Relaxed point defects in SmRuGe (P4/nmm)

Each is one defect in a periodic cell, named by the atoms that it adds and removes. Nearby atoms may have rearranged, and its site needn't be the most stable one. Unless it was free, the lattice is the bulk crystal's, which may come from another functional.

One interstitial H atom (Ge12HRu12Sm12), relaxed in r2SCAN with the lattice free:
37
Lattice="4.2895 0 6.7353 4.2895 0 -6.7353 8.579 12.8655 0" pbc="T T T"
Ge 11.774 11.779 -5.371
Sm 9.63 9.611 -4.657
Sm 5.458 1.051 -4.588
Sm 7.485 3.077 -2.125
Sm 7.485 7.483 -2.075
Sm 11.774 7.483 -2.104
Sm 11.774 11.776 -2.07
Ge 5.362 5.321 -1.337
Ge 9.608 5.321 -1.337
Ge 9.608 9.645 -1.337
Ge 13.941 9.645 -1.337
Ge 5.341 1.051 -1.248
Ru 3.195 1.051 0.01
Ru 5.354 3.2 0.016
Ru 9.616 3.2 0.016
Ru 7.485 5.319 0.011
Ru 11.774 5.362 -0.042
Ru 5.332 7.483 -0.021
Ru 9.638 7.483 -0.021
Ru 7.485 9.648 0.011
Ru 11.774 9.605 -0.042
Ru 9.616 11.767 0.016
Ru 13.933 11.767 0.016
Ru 7.485 1.051 0.062
Ge 3.195 3.25 1.279
Ge 7.485 7.483 1.282
Ge 11.774 7.483 1.314
Ge 11.774 11.717 1.279
Ge 7.485 3.188 1.364
Sm 5.223 1.051 2.147
Sm 5.341 5.355 2.078
Sm 9.629 5.355 2.078
Sm 9.629 9.611 2.078
H 3.195 1.051 3.376
Sm 11.774 11.89 4.61
Sm 7.485 3.191 4.665
Ge 5.339 1.051 5.487
